Relaxed surfaces of NpHg2Cd2 (R-3m)

Miller indices refer to the conventional cell with roughly a = 4.9 Å, c = 17.9 Å. A slab's termination, or an adsorbate's site, needn't be the most stable one. Unless it was free, the lattice is the bulk crystal's, which may come from another functional.

A (0001) slab (4 Cd, 4 Hg and 2 Np atoms), relaxed in RPBE:
10
Lattice="5.0456 0 0 -2.5228 4.3696 0 0 0 25.8182" pbc="T T F"
Cd 0 0 8.063
Hg 2.523 1.457 8.455
Np 0 2.913 9.999
Hg 0 0 11.361
Cd 2.523 1.457 12.115
Cd 0 2.913 13.704
Hg 0 0 14.457
Np 2.523 1.457 15.819
Hg 0 2.913 17.362
Cd 0 0 17.756

A (0001) slab with H added as an adsorbate (4 Cd, 1 H, 4 Hg and 2 Np atoms, net moment 0.4 μB), relaxed in RPBE with the first 7 atoms held:
11
Lattice="5.0456 0 0 -2.5228 4.3696 0 0 0 25.8182" pbc="T T F"
Cd 0 0 6.813
Hg 2.523 1.457 7.205
Np 0 2.913 8.749
Hg 0 0 10.111
Cd 2.523 1.457 10.865
Cd 0 2.913 12.454
Hg 0 0 13.207
Np 2.523 1.462 14.661
Hg 0 2.886 16.098
Cd 2.523 4.361 16.504
H 2.523 2.291 16.707

A (0001) slab with CO added as an adsorbate (1 C, 4 Cd, 4 Hg, 2 Np and 1 O atoms, net moment 0.6 μB), relaxed in RPBE with the first 7 atoms held:
12
Lattice="5.0456 0 0 -2.5228 4.3696 0 0 0 25.8182" pbc="T T F"
Cd 0 0 6.813
Hg 2.523 1.457 7.205
Np 0 2.913 8.749
Hg 0 0 10.111
Cd 2.523 1.457 10.865
Cd 0 2.913 12.454
Hg 0 0 13.207
Np 2.522 1.451 14.84
Hg 0 2.903 15.998
Cd 2.522 4.359 16.358
C 2.522 1.48 17.281
O 2.525 1.491 18.455
